Relaxed structures from a DFT study of CHCHCC(C)O adsorbed on Ir(211)

They can include metastable forms and reference structures, such as a clean host or a free molecule. Learned potentials proposed many of the starting structures, and made any amorphous part.

A slab (C5H2Ir72O), relaxed in rev-vdW-DF2 with the first 36 atoms held:
80
Lattice="10.5678 0 0 -2.1136 10.3543 0 0 0 25" pbc="T T F"
Ir 9.511 0.863 6
Ir 7.397 2.589 6
Ir 5.284 4.314 6
Ir 3.17 6.04 6
Ir 1.057 7.766 6
Ir -1.057 9.492 6
Ir 3.523 0 6.788
Ir 1.409 1.726 6.788
Ir -0.705 3.451 6.788
Ir 7.75 5.177 6.788
Ir 5.636 6.903 6.788
Ir 3.523 8.629 6.788
Ir 5.988 0.863 7.575
Ir 3.875 2.589 7.575
Ir 1.761 4.314 7.575
Ir -0.352 6.04 7.575
Ir 8.102 7.766 7.575
Ir 5.988 9.492 7.575
Ir 0 0 8.363
Ir 8.454 1.726 8.363
Ir 6.341 3.451 8.363
Ir 4.227 5.177 8.363
Ir 2.114 6.903 8.363
Ir 0 8.629 8.363
Ir 2.466 0.863 9.151
Ir 0.352 2.589 9.151
Ir 8.806 4.314 9.151
Ir 6.693 6.04 9.151
Ir 4.579 7.766 9.151
Ir 2.466 9.492 9.151
Ir 7.045 0 9.938
Ir 4.932 1.726 9.938
Ir 2.818 3.451 9.938
Ir 0.705 5.177 9.938
Ir -1.409 6.903 9.938
Ir 7.045 8.629 9.938
Ir 9.497 0.847 10.716
Ir 7.385 2.57 10.715
Ir 5.271 4.298 10.714
Ir 3.155 6.024 10.716
Ir 1.044 7.749 10.716
Ir -1.067 9.479 10.713
Ir 1.379 1.695 11.473
Ir 9.846 3.434 11.451
Ir 7.727 5.145 11.466
Ir 5.61 6.874 11.467
Ir 3.509 8.608 11.451
Ir 1.386 10.319 11.473
Ir 3.862 2.572 12.216
Ir 5.994 0.863 12.262
Ir 1.761 4.32 12.262
Ir -0.349 6.049 12.251
Ir 8.111 7.776 12.26
Ir 5.997 9.496 12.251
Ir 10.563 0.001 13.145
Ir 8.444 1.737 13.131
Ir 2.127 6.895 13.131
Ir 0.002 8.624 13.145
Ir 6.337 3.469 13.196
Ir 4.246 5.177 13.197
Ir 2.454 0.849 13.788
Ir 0.327 2.573 13.784
Ir 8.839 4.298 13.783
Ir 6.707 6.056 13.791
Ir 4.557 7.793 13.783
Ir 2.456 9.463 13.784
Ir 4.886 1.684 14.516
Ir 2.788 3.398 14.517
Ir 0.653 5.112 14.498
Ir 4.878 10.29 14.497
Ir 9.131 6.864 14.593
Ir 7.013 8.593 14.593
C 4.875 3.809 14.792
C 6.364 5.632 15.709
C 5.448 4.502 16.021
C 7.878 7.492 16.159
C 7.016 6.429 16.632
H 8.384 8.114 16.914
O 5.166 4.141 17.154
H 6.884 6.258 17.709

A slab (C5H2Ir72O), relaxed in rev-vdW-DF2 with the first 36 atoms held:
80
Lattice="10.5678 0 0 -2.1136 10.3543 0 0 0 25" pbc="T T F"
Ir 9.511 0.863 6
Ir 7.397 2.589 6
Ir 5.284 4.314 6
Ir 3.17 6.04 6
Ir 1.057 7.766 6
Ir -1.057 9.492 6
Ir 3.523 0 6.788
Ir 1.409 1.726 6.788
Ir -0.705 3.451 6.788
Ir 7.75 5.177 6.788
Ir 5.636 6.903 6.788
Ir 3.523 8.629 6.788
Ir 5.988 0.863 7.575
Ir 3.875 2.589 7.575
Ir 1.761 4.314 7.575
Ir -0.352 6.04 7.575
Ir 8.102 7.766 7.575
Ir 5.988 9.492 7.575
Ir 0 0 8.363
Ir 8.454 1.726 8.363
Ir 6.341 3.451 8.363
Ir 4.227 5.177 8.363
Ir 2.114 6.903 8.363
Ir 0 8.629 8.363
Ir 2.466 0.863 9.151
Ir 0.352 2.589 9.151
Ir 8.806 4.314 9.151
Ir 6.693 6.04 9.151
Ir 4.579 7.766 9.151
Ir 2.466 9.492 9.151
Ir 7.045 0 9.938
Ir 4.932 1.726 9.938
Ir 2.818 3.451 9.938
Ir 0.705 5.177 9.938
Ir -1.409 6.903 9.938
Ir 7.045 8.629 9.938
Ir 9.502 0.844 10.719
Ir 7.385 2.572 10.698
Ir 5.269 4.304 10.729
Ir 3.148 6.027 10.709
Ir 1.036 7.754 10.721
Ir -1.054 9.496 10.699
Ir 9.848 3.427 11.446
Ir 1.407 1.692 11.489
Ir 7.719 5.162 11.46
Ir 5.625 6.876 11.465
Ir 3.498 8.605 11.454
Ir 1.386 10.341 11.475
Ir 5.998 0.886 12.233
Ir 8.122 7.796 12.237
Ir 3.868 2.57 12.258
Ir 1.795 4.309 12.279
Ir -0.349 6.052 12.255
Ir 5.998 9.494 12.252
Ir 8.432 1.735 13.124
Ir 2.117 6.896 13.128
Ir 8.443 10.347 13.147
Ir 6.333 3.426 13.238
Ir -0.008 8.646 13.154
Ir 4.189 5.173 13.251
Ir 0.258 2.587 13.746
Ir 8.818 4.303 13.78
Ir 4.546 7.794 13.781
Ir 2.445 9.456 13.77
Ir 6.698 6.053 13.887
Ir 2.443 0.811 13.959
Ir 4.99 1.558 14.55
Ir 0.611 5.134 14.496
Ir 9.11 6.838 14.494
Ir 6.979 8.564 14.498
Ir 4.878 10.276 14.49
Ir 2.627 3.436 14.587
C 5.554 4.643 14.687
C 2.201 1.632 15.839
C 4.279 2.906 15.846
C 5.116 4.139 16.043
H 1.246 1.413 16.334
C 3.091 2.508 16.552
O 5.39 4.658 17.106
H 2.8 2.954 17.509

A slab (C5H2Ir72O), relaxed in rev-vdW-DF2 with the first 36 atoms held:
80
Lattice="10.5678 0 0 -2.1136 10.3543 0 0 0 25" pbc="T T F"
Ir 9.511 0.863 6
Ir 7.397 2.589 6
Ir 5.284 4.314 6
Ir 3.17 6.04 6
Ir 1.057 7.766 6
Ir -1.057 9.492 6
Ir 3.523 0 6.788
Ir 1.409 1.726 6.788
Ir -0.705 3.451 6.788
Ir 7.75 5.177 6.788
Ir 5.636 6.903 6.788
Ir 3.523 8.629 6.788
Ir 5.988 0.863 7.575
Ir 3.875 2.589 7.575
Ir 1.761 4.314 7.575
Ir -0.352 6.04 7.575
Ir 8.102 7.766 7.575
Ir 5.988 9.492 7.575
Ir 0 0 8.363
Ir 8.454 1.726 8.363
Ir 6.341 3.451 8.363
Ir 4.227 5.177 8.363
Ir 2.114 6.903 8.363
Ir 0 8.629 8.363
Ir 2.466 0.863 9.151
Ir 0.352 2.589 9.151
Ir 8.806 4.314 9.151
Ir 6.693 6.04 9.151
Ir 4.579 7.766 9.151
Ir 2.466 9.492 9.151
Ir 7.045 0 9.938
Ir 4.932 1.726 9.938
Ir 2.818 3.451 9.938
Ir 0.705 5.177 9.938
Ir -1.409 6.903 9.938
Ir 7.045 8.629 9.938
Ir 9.501 0.835 10.726
Ir 7.383 2.569 10.717
Ir 5.265 4.294 10.718
Ir 3.154 6.02 10.707
Ir 1.044 7.745 10.709
Ir -1.073 9.472 10.713
Ir 1.379 1.687 11.472
Ir 9.827 3.408 11.463
Ir 7.715 5.141 11.467
Ir 5.613 6.881 11.462
Ir 3.502 8.608 11.466
Ir 1.391 10.327 11.457
Ir 5.989 0.87 12.242
Ir 1.77 4.327 12.248
Ir 8.103 7.759 12.249
Ir 5.979 9.49 12.241
Ir 3.875 2.59 12.252
Ir -0.346 6.052 12.251
Ir 4.235 5.186 13.119
Ir 2.116 6.907 13.11
Ir -0.004 8.643 13.107
Ir 8.482 1.786 13.206
Ir 0.038 0.05 13.324
Ir 6.359 3.467 13.271
Ir 2.501 0.861 13.796
Ir 0.395 2.652 13.793
Ir 8.834 4.372 13.793
Ir 6.67 6.024 13.775
Ir 4.569 7.746 13.792
Ir 2.437 9.464 13.79
Ir 4.854 1.653 14.515
Ir 2.775 3.421 14.498
Ir 0.675 5.154 14.501
Ir 9.12 6.853 14.5
Ir 7.001 8.53 14.543
Ir 4.837 10.246 14.517
C 7.765 10.193 15.1
C 8.145 1.465 15.229
C 6.19 3.058 15.295
C 7.059 2.099 15.913
H 5.749 3.821 15.947
C 9.287 0.858 16.012
H 6.991 1.95 16.999
O 9.581 1.099 17.166

A slab (C5H2Ir72O), relaxed in rev-vdW-DF2 with the first 36 atoms held:
80
Lattice="10.5678 0 0 -2.1136 10.3543 0 0 0 25" pbc="T T F"
Ir 9.511 0.863 6
Ir 7.397 2.589 6
Ir 5.284 4.314 6
Ir 3.17 6.04 6
Ir 1.057 7.766 6
Ir -1.057 9.492 6
Ir 3.523 0 6.788
Ir 1.409 1.726 6.788
Ir -0.705 3.451 6.788
Ir 7.75 5.177 6.788
Ir 5.636 6.903 6.788
Ir 3.523 8.629 6.788
Ir 5.988 0.863 7.575
Ir 3.875 2.589 7.575
Ir 1.761 4.314 7.575
Ir -0.352 6.04 7.575
Ir 8.102 7.766 7.575
Ir 5.988 9.492 7.575
Ir 0 0 8.363
Ir 8.454 1.726 8.363
Ir 6.341 3.451 8.363
Ir 4.227 5.177 8.363
Ir 2.114 6.903 8.363
Ir 0 8.629 8.363
Ir 2.466 0.863 9.151
Ir 0.352 2.589 9.151
Ir 8.806 4.314 9.151
Ir 6.693 6.04 9.151
Ir 4.579 7.766 9.151
Ir 2.466 9.492 9.151
Ir 7.045 0 9.938
Ir 4.932 1.726 9.938
Ir 2.818 3.451 9.938
Ir 0.705 5.177 9.938
Ir -1.409 6.903 9.938
Ir 7.045 8.629 9.938
Ir 9.499 0.844 10.716
Ir 7.384 2.572 10.714
Ir 5.268 4.298 10.715
Ir 3.158 6.023 10.716
Ir 1.047 7.754 10.713
Ir -1.071 9.476 10.716
Ir 1.392 1.708 11.451
Ir 9.84 3.419 11.467
Ir 7.723 5.148 11.466
Ir 5.623 6.883 11.451
Ir 3.499 8.593 11.473
Ir 1.379 10.324 11.473
Ir 5.975 0.847 12.216
Ir 3.874 2.594 12.262
Ir 1.764 4.323 12.251
Ir -0.344 6.051 12.26
Ir 8.11 7.77 12.25
Ir 5.994 9.492 12.262
Ir 10.557 0.011 13.131
Ir 4.24 5.169 13.131
Ir 2.115 6.899 13.145
Ir -0.005 8.63 13.145
Ir 8.45 1.744 13.197
Ir 6.358 3.451 13.196
Ir 2.44 0.847 13.784
Ir 0.384 2.572 13.783
Ir 8.82 4.331 13.791
Ir 6.67 6.068 13.783
Ir 4.569 7.737 13.784
Ir 2.454 9.477 13.788
Ir 4.9 1.673 14.517
Ir 2.766 3.386 14.498
Ir 6.991 8.565 14.497
Ir 4.886 10.314 14.517
Ir 0.676 5.138 14.593
Ir 9.126 6.868 14.593
C 6.986 2.086 14.792
C 8.474 3.91 15.709
C 7.554 2.783 16.021
C -0.576 5.767 16.16
C 9.126 4.707 16.632
H -0.069 6.388 16.915
O 7.264 2.428 17.154
H 8.99 4.538 17.709

A slab (C5H2Ir72O), relaxed in rev-vdW-DF2 with the first 36 atoms held:
80
Lattice="10.5678 0 0 -2.1136 10.3543 0 0 0 25" pbc="T T F"
Ir 9.511 0.863 6
Ir 7.397 2.589 6
Ir 5.284 4.314 6
Ir 3.17 6.04 6
Ir 1.057 7.766 6
Ir -1.057 9.492 6
Ir 3.523 0 6.788
Ir 1.409 1.726 6.788
Ir -0.705 3.451 6.788
Ir 7.75 5.177 6.788
Ir 5.636 6.903 6.788
Ir 3.523 8.629 6.788
Ir 5.988 0.863 7.575
Ir 3.875 2.589 7.575
Ir 1.761 4.314 7.575
Ir -0.352 6.04 7.575
Ir 8.102 7.766 7.575
Ir 5.988 9.492 7.575
Ir 0 0 8.363
Ir 8.454 1.726 8.363
Ir 6.341 3.451 8.363
Ir 4.227 5.177 8.363
Ir 2.114 6.903 8.363
Ir 0 8.629 8.363
Ir 2.466 0.863 9.151
Ir 0.352 2.589 9.151
Ir 8.806 4.314 9.151
Ir 6.693 6.04 9.151
Ir 4.579 7.766 9.151
Ir 2.466 9.492 9.151
Ir 7.045 0 9.938
Ir 4.932 1.726 9.938
Ir 2.818 3.451 9.938
Ir 0.705 5.177 9.938
Ir -1.409 6.903 9.938
Ir 7.045 8.629 9.938
Ir 9.499 0.845 10.713
Ir 7.374 2.568 10.71
Ir 5.268 4.293 10.717
Ir 3.162 6.028 10.712
Ir 1.047 7.762 10.703
Ir -1.068 9.473 10.707
Ir 1.386 1.718 11.486
Ir 9.856 3.438 11.45
Ir 7.726 5.136 11.474
Ir 5.618 6.88 11.462
Ir 3.498 8.605 11.451
Ir 1.389 10.334 11.468
Ir -0.311 6.052 12.236
Ir 8.111 7.775 12.245
Ir 5.982 0.852 12.265
Ir 3.874 2.59 12.257
Ir 1.772 4.311 12.267
Ir 5.981 9.502 12.266
Ir 8.432 1.707 13.064
Ir 4.231 5.185 13.112
Ir 2.118 6.903 13.145
Ir 0.011 8.639 13.145
Ir -2.108 10.323 13.115
Ir 6.343 3.509 13.231
Ir 2.401 0.835 13.775
Ir 6.689 6.076 13.791
Ir 4.563 7.76 13.779
Ir 2.458 9.457 13.779
Ir 0.338 2.556 13.924
Ir 8.818 4.436 13.85
Ir 0.726 5.175 14.512
Ir 9.134 6.892 14.497
Ir 7.011 8.558 14.496
Ir 4.844 1.542 14.621
Ir 2.815 3.416 14.57
Ir 4.882 10.203 14.579
C 9.044 2.703 14.8
C 6.522 2.837 15.138
C 7.845 2.108 15.394
O 7.83 1.018 16.116
C 4.146 3.119 16.055
C 5.556 2.909 16.207
H 3.592 2.95 16.993
H 5.9 2.55 17.187
